Relaxed structures: Mg4SSe2Te

In Mg4SSe2Te, every Mg atom was replaced by Ca or Cd. Each began in the structure of Mg4SSe2Te, and the atoms and the lattice relaxed within its symmetry.

Mg4SSe2Te (P-4m2), relaxed in LDA (Quantum ESPRESSO):
{"group": "P-4m2", "cell": {"a": 4.221, "c": 11.646}, "sites": [["Mg", "2g", 0, 0.5, 0.1468], ["Mg", "2g", 0, 0.5, 0.6073], ["S", "1d", 0, 0, 0.5], ["Se", "2f", 0.5, 0.5, 0.2704], ["Te", "1a", 0, 0, 0]]}

Mg4SSe2Te (P-4m2), relaxed in mBEEF (VASP):
{"group": "P-4m2", "cell": {"a": 4.254, "c": 11.884}, "sites": [["Mg", "2g", 0, 0.5, 0.146], ["Mg", "2g", 0, 0.5, 0.6084], ["S", "1d", 0, 0, 0.5], ["Se", "2f", 0.5, 0.5, 0.2695], ["Te", "1a", 0, 0, 0]]}

Ca4SSe2Te (P-4m2), unstable to distortion according to a learned potential, relaxed in PBEsol (VASP):
{"group": "P-4m2", "cell": {"a": 5.127, "c": 9.676}, "sites": [["Ca", "2g", 0, 0.5, 0.1655], ["Ca", "2g", 0, 0.5, 0.5866], ["S", "1d", 0, 0, 0.5], ["Se", "2f", 0.5, 0.5, 0.2912], ["Te", "1a", 0, 0, 0]]}

Cd4SSe2Te (P-4m2), relaxed in LDA (Quantum ESPRESSO):
{"group": "P-4m2", "cell": {"a": 4.304, "c": 11.987}, "sites": [["Cd", "2g", 0, 0.5, 0.1428], ["Cd", "2g", 0, 0.5, 0.6103], ["S", "1d", 0, 0, 0.5], ["Se", "2f", 0.5, 0.5, 0.2665], ["Te", "1a", 0, 0, 0]]}

Cd4SSe2Te (P-4m2), relaxed in mBEEF (VASP):
{"group": "P-4m2", "cell": {"a": 4.404, "c": 12.303}, "sites": [["Cd", "2g", 0, 0.5, 0.1409], ["Cd", "2g", 0, 0.5, 0.6109], ["S", "1d", 0, 0, 0.5], ["Se", "2f", 0.5, 0.5, 0.2655], ["Te", "1a", 0, 0, 0]]}
